Relaxed structures from a DFT study of S substituting for Si at the coincidence interface of tetragonal MoSi2(110) with N-terminated WC-type TaN(0001)

They can include metastable forms and reference structures, such as a clean host or a free molecule. Learned potentials proposed many of the starting structures, and made any amorphous part.

A periodic cell (Mo26N36SSi51Ta27), relaxed in r2SCAN with the first 30 atoms held:
141
Lattice="9.0347 0 0 4.4959 7.8367 0 0.5034 -0.3891 24.8409" pbc="T T T"
Ta 1.524 0.861 20.766
Ta 4.496 0.863 20.803
Ta 2.999 3.505 20.783
Ta 9.02 3.482 20.843
Ta 4.472 6.081 20.781
Ta 7.511 6.122 20.767
Ta 10.539 6.083 20.791
Ta 7.519 0.87 20.866
Ta 6.007 3.479 20.857
N 9.16 1.657 22.003
N 10.509 4.342 21.984
N 4.483 4.357 21.986
N 7.504 4.51 22
N 12.018 6.946 21.991
N 2.969 1.717 22.114
N 5.902 1.678 22.077
N 5.995 6.963 22.062
N 8.972 6.95 22.118
Mo 2.975 -0.02 23.654
Si 9.589 1.343 23.716
Si 7.448 5.036 23.714
Si 5.285 6.551 23.707
Si 5.327 1.342 23.775
Si 2.987 2.552 23.764
Si 9.707 6.548 23.767
Mo 9.79 3.927 23.936
Mo 7.496 -0.088 23.971
Mo 5.165 3.935 23.969
Si 11.974 5.192 24.121
Si 7.537 2.621 24.21
Si 3.579 1.002 1.244
Si 5.881 7.568 1.182
Si 8.138 0.986 1.301
Mo 5.842 2.313 1.339
Mo 10.386 2.324 1.26
Si 3.61 3.625 1.303
Si 10.354 4.925 1.349
Si 5.832 4.964 1.3
Mo 8.114 6.249 1.26
Mo 12.643 6.252 1.345
Si 10.367 7.562 1.304
Si 8.148 3.647 1.406
Mo 2.488 0.362 3.533
Si 2.466 2.96 3.544
Si 7.003 5.604 3.548
Si 9.23 6.889 3.541
Mo 7.004 0.371 3.563
Si 4.742 1.669 3.576
Si 9.283 1.671 3.555
Si 6.979 2.965 3.579
Mo 4.74 4.275 3.563
Mo 9.258 4.283 3.567
Si 11.534 5.601 3.565
Si 4.726 6.891 3.561
Si 3.606 1.004 5.823
Si 8.134 1.007 5.825
Mo 5.882 2.307 5.814
Mo 10.4 2.32 5.815
Si 3.619 3.629 5.818
Si 8.15 3.631 5.822
Si 5.859 4.929 5.822
Si 10.394 4.929 5.841
Mo 8.134 6.241 5.799
Mo 12.642 6.252 5.81
Si 5.874 7.551 5.81
Si 10.402 7.553 5.82
Mo 4.775 4.319 7.993
Si 7.014 5.577 8.05
Si 9.274 6.866 8.042
Mo 2.498 0.343 8.073
Mo 7.033 0.349 8.104
Si 4.732 1.718 8.075
Si 9.293 1.66 8.102
Si 2.504 2.982 8.141
Si 7.013 2.972 8.062
Mo 9.277 4.272 8.071
Si 11.567 5.554 8.137
Si 4.75 6.894 8.1
Si 3.627 0.773 10.222
Mo 5.858 2.339 10.2
Si 5.864 4.881 10.248
Mo 10.401 2.266 10.35
Si 8.16 3.594 10.297
Si 10.488 4.756 10.329
Mo 8.165 6.148 10.276
Mo 12.678 6.278 10.331
Si 10.298 7.598 10.282
Si 8.139 1.116 10.413
Si 5.942 7.441 10.472
S 3.663 2.674 11.298
Si 4.295 4.662 12.119
Si 6.479 1.089 12.244
Mo 10.782 6.292 12.284
Mo 8.813 -0.042 12.61
Si 8.063 5.72 12.639
Si 10.465 2.617 12.875
N 10.497 4.253 13.716
N 9.033 6.844 13.746
N 5.996 1.692 13.8
N 9.096 1.787 13.793
N 2.773 1.852 13.837
N 4.487 4.381 13.795
N 7.552 4.472 13.768
N 5.925 6.992 13.845
N 11.976 6.91 13.913
Ta 4.447 0.881 14.99
Ta 6.013 3.485 14.996
Ta 1.474 0.832 15.101
Ta 7.536 0.907 15.088
Ta 3.015 3.497 15.073
Ta 8.955 3.531 15.069
Ta 10.496 6.046 15.106
Ta 4.5 6.098 15.082
Ta 7.465 6.142 15.11
N 3.002 1.74 16.524
N 5.996 1.737 16.49
N 10.503 4.348 16.519
N 4.516 4.351 16.506
N 7.495 4.363 16.516
N 9.006 6.981 16.508
N 9.005 1.742 16.556
N 5.977 6.963 16.568
N 12.012 6.982 16.554
Ta 1.49 0.874 17.944
Ta 4.504 0.876 17.921
Ta 2.995 3.48 17.927
Ta 6.001 3.48 17.927
Ta 9.007 3.481 17.945
Ta 4.484 6.093 17.941
Ta 7.498 6.098 17.943
Ta 10.51 6.102 17.944
Ta 7.508 0.874 17.956
N 3.005 1.754 19.336
N 4.5 4.349 19.327
N 10.516 4.351 19.332
N 5.984 6.961 19.332
N 9.018 6.971 19.34
N 12.015 6.968 19.34
N 6.002 1.743 19.37
N 9.022 1.745 19.359
N 7.505 4.355 19.352

A periodic cell (Mo26N36SSi51Ta27), relaxed in r2SCAN with the first 30 atoms held:
141
Lattice="9.0347 0 0 4.4959 7.8367 0 0.5034 -0.3891 24.8409" pbc="T T T"
Ta 1.524 0.861 20.766
Ta 4.496 0.863 20.803
Ta 2.999 3.505 20.783
Ta 9.02 3.482 20.843
Ta 4.472 6.081 20.781
Ta 7.511 6.122 20.767
Ta 10.539 6.083 20.791
Ta 7.519 0.87 20.866
Ta 6.007 3.479 20.857
N 9.16 1.657 22.003
N 10.509 4.342 21.984
N 4.483 4.357 21.986
N 7.504 4.51 22
N 12.018 6.946 21.991
N 2.969 1.717 22.114
N 5.902 1.678 22.077
N 5.995 6.963 22.062
N 8.972 6.95 22.118
Mo 2.975 -0.02 23.654
Si 9.589 1.343 23.716
Si 7.448 5.036 23.714
Si 5.285 6.551 23.707
Si 5.327 1.342 23.775
Si 2.987 2.552 23.764
Si 9.707 6.548 23.767
Mo 9.79 3.927 23.936
Mo 7.496 -0.088 23.971
Mo 5.165 3.935 23.969
Si 11.974 5.192 24.121
Si 7.537 2.621 24.21
Si 3.573 1.006 1.241
Si 5.877 7.573 1.181
Si 8.131 0.989 1.302
Mo 5.838 2.318 1.349
Mo 10.383 2.329 1.276
Si 3.608 3.631 1.303
Si 5.826 4.967 1.301
Mo 8.109 6.254 1.276
Si 10.363 7.567 1.304
Si 8.145 3.654 1.405
Si 10.347 4.929 1.35
Mo 12.637 6.255 1.355
Si 9.274 1.679 3.549
Si 2.456 2.967 3.546
Si 9.217 6.897 3.542
Mo 2.479 0.37 3.557
Mo 6.995 0.378 3.577
Si 4.736 1.678 3.58
Si 6.97 2.973 3.58
Mo 4.731 4.284 3.58
Mo 9.248 4.292 3.586
Si 6.994 5.613 3.551
Si 11.526 5.611 3.568
Si 4.715 6.899 3.566
Si 3.585 1.011 5.827
Si 8.12 1.019 5.821
Mo 5.867 2.331 5.831
Mo 10.383 2.32 5.834
Si 3.615 3.648 5.824
Si 8.134 3.643 5.838
Si 5.844 4.937 5.825
Si 10.37 4.94 5.838
Mo 8.107 6.258 5.834
Mo 12.633 6.254 5.837
Si 5.855 7.56 5.818
Si 10.387 7.565 5.822
Si 4.758 1.708 8.047
Mo 7.019 0.376 8.09
Si 9.258 1.668 8.113
Si 2.445 2.974 8.062
Si 6.989 2.991 8.094
Mo 4.724 4.309 8.085
Mo 9.251 4.287 8.098
Si 7.005 5.61 8.078
Si 11.51 5.599 8.126
Si 4.723 6.904 8.137
Si 9.258 6.889 8.053
Mo 2.514 0.388 8.174
Mo 5.809 2.394 10.241
Si 10.327 7.636 10.236
Mo 10.373 2.287 10.339
Si 8.123 3.638 10.343
Si 3.466 3.65 10.26
Si 5.959 4.966 10.315
Mo 12.63 6.199 10.31
Mo 8.131 6.267 10.294
S 3.513 0.968 10.416
Si 8.069 1.153 10.438
Si 10.374 4.834 10.412
Si 5.808 7.442 10.454
Si 4.615 4.356 12.087
Si 6.391 1.135 12.255
Mo 10.709 6.419 12.301
Mo 8.795 -0.011 12.574
Si 8.043 5.732 12.649
Si 10.556 2.631 12.851
N 10.526 4.232 13.739
N 6.008 1.708 13.834
N 2.838 1.838 13.787
N 9.125 1.794 13.759
N 4.521 4.347 13.796
N 7.567 4.466 13.765
N 9.03 6.847 13.762
N 5.916 6.988 13.826
N 11.984 6.926 13.899
Ta 4.455 0.876 15
Ta 6.034 3.479 15.015
Ta 1.49 0.827 15.07
Ta 7.55 0.9 15.092
Ta 3.031 3.487 15.068
Ta 8.975 3.518 15.057
Ta 10.514 6.036 15.103
Ta 4.505 6.083 15.07
Ta 7.468 6.138 15.111
N 3.008 1.738 16.514
N 6.007 1.731 16.5
N 9.015 1.737 16.547
N 4.524 4.346 16.506
N 10.513 4.34 16.518
N 7.509 4.36 16.517
N 9.012 6.977 16.512
N 12.018 6.976 16.547
N 5.978 6.959 16.555
Ta 1.495 0.871 17.935
Ta 4.51 0.871 17.922
Ta 3.002 3.477 17.925
Ta 6.009 3.477 17.931
Ta 9.014 3.478 17.942
Ta 4.489 6.09 17.935
Ta 7.503 6.095 17.942
Ta 10.514 6.098 17.942
Ta 7.515 0.87 17.955
N 3.007 1.752 19.335
N 4.504 4.347 19.327
N 10.519 4.349 19.331
N 5.987 6.961 19.33
N 9.021 6.969 19.341
N 12.018 6.965 19.339
N 6.007 1.74 19.371
N 9.028 1.743 19.357
N 7.51 4.353 19.352

A periodic cell (Mo26N36SSi51Ta27), relaxed in r2SCAN with the first 30 atoms held:
141
Lattice="9.0347 0 0 4.4959 7.8367 0 0.5034 -0.3891 24.8409" pbc="T T T"
Ta 1.524 0.861 20.766
Ta 4.496 0.863 20.803
Ta 2.999 3.505 20.783
Ta 9.02 3.482 20.843
Ta 4.472 6.081 20.781
Ta 7.511 6.122 20.767
Ta 10.539 6.083 20.791
Ta 7.519 0.87 20.866
Ta 6.007 3.479 20.857
N 9.16 1.657 22.003
N 10.509 4.342 21.984
N 4.483 4.357 21.986
N 7.504 4.51 22
N 12.018 6.946 21.991
N 2.969 1.717 22.114
N 5.902 1.678 22.077
N 5.995 6.963 22.062
N 8.972 6.95 22.118
Mo 2.975 -0.02 23.654
Si 9.589 1.343 23.716
Si 7.448 5.036 23.714
Si 5.285 6.551 23.707
Si 5.327 1.342 23.775
Si 2.987 2.552 23.764
Si 9.707 6.548 23.767
Mo 9.79 3.927 23.936
Mo 7.496 -0.088 23.971
Mo 5.165 3.935 23.969
Si 11.974 5.192 24.121
Si 7.537 2.621 24.21
Si 3.566 1.003 1.24
Si 5.87 7.57 1.18
Si 8.125 0.987 1.303
Mo 5.832 2.316 1.348
Mo 10.376 2.325 1.275
Si 3.602 3.628 1.302
Si 10.34 4.926 1.35
Si 5.82 4.965 1.302
Mo 8.101 6.251 1.275
Si 10.357 7.565 1.302
Si 8.138 3.651 1.405
Mo 12.63 6.252 1.355
Si 2.444 2.962 3.542
Si 9.205 6.891 3.539
Mo 2.467 0.365 3.559
Mo 6.983 0.372 3.577
Si 4.722 1.672 3.574
Si 9.261 1.674 3.551
Si 6.956 2.967 3.584
Mo 4.719 4.28 3.579
Mo 9.236 4.287 3.583
Si 6.982 5.608 3.551
Si 11.515 5.606 3.567
Si 4.703 6.894 3.566
Si 3.572 1.007 5.824
Si 8.095 1.008 5.821
Mo 5.841 2.318 5.83
Mo 10.358 2.335 5.833
Si 3.596 3.638 5.826
Si 8.12 3.638 5.837
Si 5.824 4.928 5.824
Si 10.36 4.936 5.826
Mo 8.107 6.232 5.833
Mo 12.614 6.245 5.837
Si 5.844 7.556 5.826
Si 10.365 7.555 5.821
Si 6.943 2.962 8.041
Mo 2.46 0.364 8.086
Mo 6.983 0.357 8.094
Si 9.239 1.639 8.079
Si 4.708 1.683 8.103
Si 2.426 2.955 8.082
Mo 4.705 4.295 8.089
Si 6.978 5.61 8.056
Si 11.503 5.596 8.133
Si 4.709 6.896 8.129
Si 9.228 6.89 8.07
Mo 9.201 4.252 8.177
Mo 5.837 2.408 10.247
Si 5.71 -0.132 10.291
Mo 10.326 2.311 10.33
Si 3.526 3.529 10.296
Si 5.904 5.071 10.292
Mo 8.134 6.229 10.289
Mo 12.657 6.208 10.319
Si 3.537 1.013 10.377
Si 8.085 0.995 10.386
S 8.165 3.64 10.379
Si 10.493 4.871 10.385
Si 5.907 7.536 10.454
Si 4.686 4.379 12.087
Si 6.418 1.149 12.256
Mo 10.739 6.41 12.295
Mo 8.809 0.007 12.612
Si 7.972 5.837 12.682
Si 10.602 2.63 12.85
N 10.545 4.242 13.728
N 6.02 1.716 13.835
N 2.87 1.837 13.781
N 9.147 1.806 13.755
N 4.542 4.354 13.794
N 7.579 4.495 13.769
N 9.038 6.873 13.774
N 5.966 6.982 13.8
N 11.993 6.924 13.9
Ta 4.473 0.884 15.005
Ta 6.053 3.49 15.015
Ta 8.993 3.531 15.045
Ta 1.509 0.838 15.07
Ta 7.569 0.91 15.086
Ta 3.047 3.494 15.068
Ta 10.526 6.043 15.103
Ta 4.525 6.09 15.063
Ta 7.488 6.142 15.135
N 3.019 1.745 16.512
N 6.02 1.737 16.5
N 9.026 1.742 16.545
N 10.525 4.346 16.515
N 4.537 4.355 16.503
N 7.522 4.364 16.52
N 9.026 6.984 16.519
N 12.03 6.982 16.545
N 5.985 6.966 16.553
Ta 1.502 0.876 17.934
Ta 4.518 0.876 17.925
Ta 3.009 3.482 17.924
Ta 6.018 3.482 17.931
Ta 9.023 3.482 17.939
Ta 4.497 6.094 17.933
Ta 7.511 6.1 17.948
Ta 10.524 6.102 17.942
Ta 7.523 0.875 17.954
N 3.012 1.754 19.335
N 4.508 4.35 19.327
N 10.524 4.351 19.33
N 5.99 6.963 19.33
N 9.027 6.971 19.343
N 12.023 6.968 19.338
N 6.011 1.743 19.371
N 9.033 1.745 19.355
N 7.515 4.354 19.352

A periodic cell (Mo26N36SSi51Ta27), relaxed in r2SCAN with the first 30 atoms held:
141
Lattice="9.0347 0 0 4.4959 7.8367 0 0.5034 -0.3891 24.8409" pbc="T T T"
Ta 1.524 0.861 20.766
Ta 4.496 0.863 20.803
Ta 2.999 3.505 20.783
Ta 9.02 3.482 20.843
Ta 4.472 6.081 20.781
Ta 7.511 6.122 20.767
Ta 10.539 6.083 20.791
Ta 7.519 0.87 20.866
Ta 6.007 3.479 20.857
N 9.16 1.657 22.003
N 10.509 4.342 21.984
N 4.483 4.357 21.986
N 7.504 4.51 22
N 12.018 6.946 21.991
N 2.969 1.717 22.114
N 5.902 1.678 22.077
N 5.995 6.963 22.062
N 8.972 6.95 22.118
Mo 2.975 -0.02 23.654
Si 9.589 1.343 23.716
Si 7.448 5.036 23.714
Si 5.285 6.551 23.707
Si 5.327 1.342 23.775
Si 2.987 2.552 23.764
Si 9.707 6.548 23.767
Mo 9.79 3.927 23.936
Mo 7.496 -0.088 23.971
Mo 5.165 3.935 23.969
Si 11.974 5.192 24.121
Si 7.537 2.621 24.21
Si 3.584 0.998 1.24
Si 5.886 7.565 1.179
Si 8.142 0.982 1.299
Mo 5.847 2.31 1.344
Mo 10.392 2.32 1.264
Si 3.616 3.623 1.302
Si 10.357 4.92 1.347
Si 5.836 4.96 1.299
Mo 8.118 6.245 1.264
Mo 12.647 6.248 1.347
Si 10.372 7.559 1.302
Si 8.154 3.644 1.403
Mo 2.498 0.357 3.538
Si 9.293 1.665 3.55
Si 2.474 2.953 3.542
Si 7.013 5.599 3.548
Si 9.238 6.882 3.534
Mo 7.014 0.363 3.569
Si 4.753 1.663 3.574
Si 6.988 2.958 3.576
Mo 4.749 4.27 3.571
Mo 9.268 4.276 3.569
Si 11.543 5.595 3.562
Si 4.735 6.885 3.559
Si 3.618 0.993 5.817
Si 8.144 0.997 5.817
Mo 5.886 2.311 5.823
Mo 10.408 2.311 5.817
Si 3.635 3.621 5.817
Si 8.165 3.624 5.82
Si 5.87 4.914 5.819
Si 10.402 4.919 5.835
Mo 8.147 6.228 5.8
Mo 12.663 6.227 5.821
Si 5.892 7.543 5.812
Si 10.411 7.54 5.819
Si 7.05 2.945 8.048
Si 7.042 5.582 8.019
Mo 2.522 0.337 8.064
Mo 7.042 0.34 8.082
Si 9.3 1.641 8.098
Si 4.767 1.659 8.075
Si 2.501 2.946 8.109
Mo 4.785 4.299 8.105
Mo 9.295 4.266 8.079
Si 11.559 5.571 8.12
Si 4.767 6.913 8.084
Si 9.275 6.864 8.066
Mo 5.898 2.371 10.17
Mo 10.403 2.258 10.333
Si 8.233 3.57 10.345
S 5.871 4.857 10.305
Mo 8.131 6.176 10.281
Mo 12.786 6.18 10.259
Si 10.295 7.614 10.266
Si 3.607 0.95 10.36
Si 8.128 1.067 10.419
Si 3.605 3.422 10.449
Si 10.474 4.805 10.372
Si 5.973 7.534 10.49
Si 6.401 1.132 12.223
Si 3.748 4.837 12.314
Mo 10.69 6.34 12.307
Mo 8.82 -0.048 12.615
Si 8.021 5.742 12.64
Si 10.556 2.603 12.837
N 10.502 4.229 13.74
N 5.994 1.71 13.805
N 2.826 1.841 13.807
N 9.118 1.791 13.764
N 4.448 4.401 13.815
N 7.54 4.479 13.765
N 9.009 6.845 13.766
N 5.921 6.998 13.843
N 11.977 6.934 13.924
Ta 4.443 0.882 14.99
Ta 5.995 3.498 14.983
Ta 1.476 0.843 15.087
Ta 7.528 0.919 15.086
Ta 3.003 3.491 15.094
Ta 8.948 3.524 15.054
Ta 4.487 6.114 15.096
Ta 7.455 6.141 15.111
Ta 10.485 6.052 15.11
N 2.995 1.742 16.523
N 5.991 1.743 16.49
N 10.494 4.348 16.524
N 4.505 4.355 16.515
N 7.486 4.366 16.511
N 8.999 6.982 16.512
N 8.998 1.747 16.551
N 5.967 6.972 16.568
N 12.004 6.988 16.559
Ta 1.485 0.877 17.94
Ta 4.501 0.877 17.921
Ta 2.99 3.482 17.933
Ta 5.996 3.484 17.925
Ta 9.001 3.484 17.942
Ta 4.479 6.096 17.944
Ta 7.492 6.101 17.944
Ta 10.504 6.103 17.946
Ta 7.503 0.878 17.955
N 3.003 1.754 19.337
N 4.498 4.35 19.329
N 10.511 4.351 19.334
N 5.982 6.964 19.332
N 9.015 6.972 19.341
N 12.012 6.97 19.341
N 6 1.745 19.369
N 9.021 1.746 19.358
N 7.501 4.356 19.35

A periodic cell (Mo26N36SSi51Ta27), relaxed in r2SCAN with the first 30 atoms held:
141
Lattice="9.0347 0 0 4.4959 7.8367 0 0.5034 -0.3891 24.8409" pbc="T T T"
Ta 1.524 0.861 20.766
Ta 4.496 0.863 20.803
Ta 2.999 3.505 20.783
Ta 9.02 3.482 20.843
Ta 4.472 6.081 20.781
Ta 7.511 6.122 20.767
Ta 10.539 6.083 20.791
Ta 7.519 0.87 20.866
Ta 6.007 3.479 20.857
N 9.16 1.657 22.003
N 10.509 4.342 21.984
N 4.483 4.357 21.986
N 7.504 4.51 22
N 12.018 6.946 21.991
N 2.969 1.717 22.114
N 5.902 1.678 22.077
N 5.995 6.963 22.062
N 8.972 6.95 22.118
Mo 2.975 -0.02 23.654
Si 9.589 1.343 23.716
Si 7.448 5.036 23.714
Si 5.285 6.551 23.707
Si 5.327 1.342 23.775
Si 2.987 2.552 23.764
Si 9.707 6.548 23.767
Mo 9.79 3.927 23.936
Mo 7.496 -0.088 23.971
Mo 5.165 3.935 23.969
Si 11.974 5.192 24.121
Si 7.537 2.621 24.21
Si 3.568 1.006 1.242
Si 5.872 7.573 1.178
Si 8.126 0.989 1.303
Mo 5.834 2.319 1.349
Mo 10.377 2.328 1.276
Si 3.603 3.63 1.302
Si 10.341 4.928 1.348
Si 5.821 4.967 1.302
Mo 8.103 6.254 1.275
Si 10.358 7.567 1.303
Si 8.139 3.653 1.406
Mo 12.632 6.255 1.355
Si 2.447 2.968 3.544
Si 9.208 6.896 3.541
Mo 2.471 0.371 3.557
Mo 6.984 0.378 3.579
Si 4.727 1.679 3.578
Si 9.264 1.679 3.552
Si 6.959 2.971 3.584
Mo 4.722 4.283 3.581
Mo 9.238 4.291 3.584
Si 6.986 5.614 3.551
Si 11.514 5.61 3.561
Si 4.706 6.899 3.567
Si 3.58 1.015 5.821
Si 8.101 1.018 5.823
Mo 5.85 2.329 5.845
Mo 10.371 2.328 5.833
Si 3.599 3.647 5.826
Si 8.123 3.644 5.835
Si 5.83 4.936 5.822
Si 10.359 4.94 5.839
Mo 8.102 6.254 5.83
Mo 12.615 6.252 5.826
Si 5.853 7.566 5.823
Si 10.37 7.562 5.826
Si 4.68 6.89 8.046
Mo 2.438 0.353 8.131
Mo 6.994 0.364 8.107
Si 4.715 1.693 8.098
Si 9.232 1.678 8.091
Si 2.435 2.964 8.083
Si 6.977 2.987 8.088
Mo 4.71 4.314 8.094
Mo 9.246 4.295 8.106
Si 6.99 5.602 8.061
Si 11.499 5.602 8.14
Si 9.228 6.899 8.071
Mo 5.825 2.398 10.239
Mo 10.366 2.279 10.317
Si 3.532 3.574 10.297
Si 8.163 3.648 10.349
Si 6.006 4.886 10.307
Mo 12.67 6.237 10.329
Mo 8.092 6.275 10.298
Si 10.236 7.675 10.284
Si 3.614 1.073 10.382
Si 10.419 4.838 10.396
Si 8.043 1.172 10.451
S 5.905 7.521 10.471
Si 4.611 4.554 12.102
Si 6.392 1.123 12.259
Mo 10.734 6.391 12.291
Mo 8.782 -0.084 12.588
Si 8.053 5.74 12.654
Si 10.565 2.616 12.845
N 10.533 4.236 13.722
N 6.021 1.707 13.831
N 2.851 1.835 13.785
N 9.148 1.779 13.756
N 4.533 4.362 13.799
N 7.577 4.47 13.766
N 9.044 6.848 13.761
N 5.923 6.989 13.819
N 12.001 6.929 13.906
Ta 4.468 0.875 15
Ta 6.045 3.481 15.013
Ta 1.502 0.835 15.075
Ta 7.565 0.909 15.092
Ta 3.041 3.488 15.061
Ta 8.988 3.52 15.052
Ta 10.524 6.039 15.103
Ta 4.518 6.084 15.084
Ta 7.476 6.138 15.113
N 3.016 1.739 16.514
N 6.016 1.732 16.497
N 9.027 1.741 16.545
N 4.532 4.345 16.507
N 10.521 4.342 16.515
N 7.517 4.36 16.516
N 9.021 6.977 16.511
N 12.026 6.977 16.549
N 5.989 6.961 16.557
Ta 1.502 0.872 17.936
Ta 4.516 0.872 17.922
Ta 3.007 3.478 17.924
Ta 6.015 3.478 17.93
Ta 9.02 3.48 17.94
Ta 4.496 6.091 17.939
Ta 7.51 6.095 17.942
Ta 10.521 6.099 17.942
Ta 7.521 0.872 17.955
N 3.011 1.752 19.334
N 4.507 4.347 19.327
N 10.523 4.349 19.331
N 5.991 6.961 19.33
N 9.025 6.969 19.341
N 12.021 6.967 19.339
N 6.01 1.741 19.371
N 9.031 1.743 19.357
N 7.514 4.354 19.351

A periodic cell (Mo26N36SSi51Ta27), relaxed in r2SCAN with the first 30 atoms held:
141
Lattice="9.0347 0 0 4.4959 7.8367 0 0.5034 -0.3891 24.8409" pbc="T T T"
Ta 1.524 0.861 20.766
Ta 4.496 0.863 20.803
Ta 2.999 3.505 20.783
Ta 9.02 3.482 20.843
Ta 4.472 6.081 20.781
Ta 7.511 6.122 20.767
Ta 10.539 6.083 20.791
Ta 7.519 0.87 20.866
Ta 6.007 3.479 20.857
N 9.16 1.657 22.003
N 10.509 4.342 21.984
N 4.483 4.357 21.986
N 7.504 4.51 22
N 12.018 6.946 21.991
N 2.969 1.717 22.114
N 5.902 1.678 22.077
N 5.995 6.963 22.062
N 8.972 6.95 22.118
Mo 2.975 -0.02 23.654
Si 9.589 1.343 23.716
Si 7.448 5.036 23.714
Si 5.285 6.551 23.707
Si 5.327 1.342 23.775
Si 2.987 2.552 23.764
Si 9.707 6.548 23.767
Mo 9.79 3.927 23.936
Mo 7.496 -0.088 23.971
Mo 5.165 3.935 23.969
Si 11.974 5.192 24.121
Si 7.537 2.621 24.21
Si 3.572 1.012 1.245
Si 5.876 7.578 1.18
Si 8.129 0.995 1.303
Mo 10.381 2.334 1.277
Si 3.607 3.636 1.305
Si 5.825 4.972 1.303
Mo 8.107 6.259 1.276
Si 10.362 7.572 1.306
Mo 5.837 2.324 1.351
Si 8.142 3.658 1.407
Si 10.345 4.934 1.35
Mo 12.635 6.26 1.355
Si 2.453 2.977 3.547
Si 9.214 6.905 3.545
Mo 2.478 0.38 3.558
Mo 6.992 0.388 3.581
Si 4.734 1.688 3.583
Si 9.271 1.688 3.554
Si 6.966 2.981 3.588
Mo 4.73 4.293 3.583
Mo 9.244 4.301 3.586
Si 6.992 5.623 3.555
Si 11.524 5.621 3.569
Si 4.716 6.91 3.561
Si 3.584 1.026 5.827
Si 8.114 1.031 5.83
Mo 10.374 2.346 5.832
Si 3.614 3.66 5.828
Si 8.13 3.656 5.843
Si 10.363 4.949 5.835
Si 5.841 4.951 5.833
Mo 8.113 6.258 5.835
Mo 12.633 6.27 5.827
Si 5.858 7.576 5.832
Si 10.382 7.578 5.826
Mo 5.86 2.342 5.85
Si 11.54 5.639 8.042
Mo 2.464 0.384 8.103
Mo 7.009 0.377 8.113
Si 4.726 1.701 8.102
Si 9.254 1.685 8.107
Si 2.457 2.975 8.065
Si 6.985 3.004 8.101
Mo 4.714 4.326 8.104
Mo 9.279 4.31 8.138
Si 7.009 5.62 8.089
Si 4.727 6.921 8.139
Si 9.236 6.923 8.067
Mo 5.827 2.402 10.248
Si 5.707 -0.09 10.313
Mo 10.356 2.372 10.328
Si 3.573 3.486 10.3
Si 5.961 4.988 10.336
Mo 8.146 6.25 10.302
Mo 12.625 6.205 10.323
Si 3.515 1.005 10.4
Si 8.091 1.12 10.417
Si 8.073 3.626 10.369
S 10.484 4.856 10.401
Si 5.903 7.52 10.468
Si 4.574 4.465 12.095
Si 6.45 1.154 12.259
Mo 10.734 6.326 12.264
Mo 8.753 -0.044 12.567
Si 7.984 5.781 12.666
Si 10.564 2.6 12.852
N 9.135 1.775 13.748
N 10.526 4.236 13.708
N 6.008 1.693 13.829
N 2.846 1.823 13.785
N 4.525 4.348 13.8
N 7.559 4.471 13.771
N 9.032 6.852 13.765
N 5.933 6.968 13.816
N 11.98 6.906 13.892
Ta 4.457 0.868 14.999
Ta 6.036 3.475 15.014
Ta 8.976 3.514 15.046
Ta 1.493 0.82 15.07
Ta 7.552 0.897 15.09
Ta 3.031 3.48 15.062
Ta 10.508 6.031 15.097
Ta 4.51 6.078 15.072
Ta 7.473 6.129 15.126
N 3.007 1.732 16.512
N 6.009 1.726 16.497
N 9.017 1.733 16.542
N 4.524 4.343 16.505
N 10.513 4.336 16.512
N 7.51 4.354 16.518
N 9.016 6.972 16.515
N 12.017 6.971 16.543
N 5.979 6.955 16.555
Ta 1.495 0.868 17.934
Ta 4.511 0.868 17.922
Ta 3.002 3.474 17.922
Ta 6.01 3.473 17.93
Ta 9.015 3.475 17.939
Ta 4.489 6.087 17.935
Ta 7.505 6.091 17.946
Ta 10.516 6.094 17.94
Ta 7.516 0.867 17.953
N 3.008 1.75 19.334
N 4.504 4.345 19.326
N 10.519 4.346 19.33
N 5.987 6.959 19.33
N 9.023 6.967 19.341
N 12.019 6.964 19.338
N 6.007 1.738 19.371
N 9.028 1.741 19.355
N 7.511 4.35 19.352
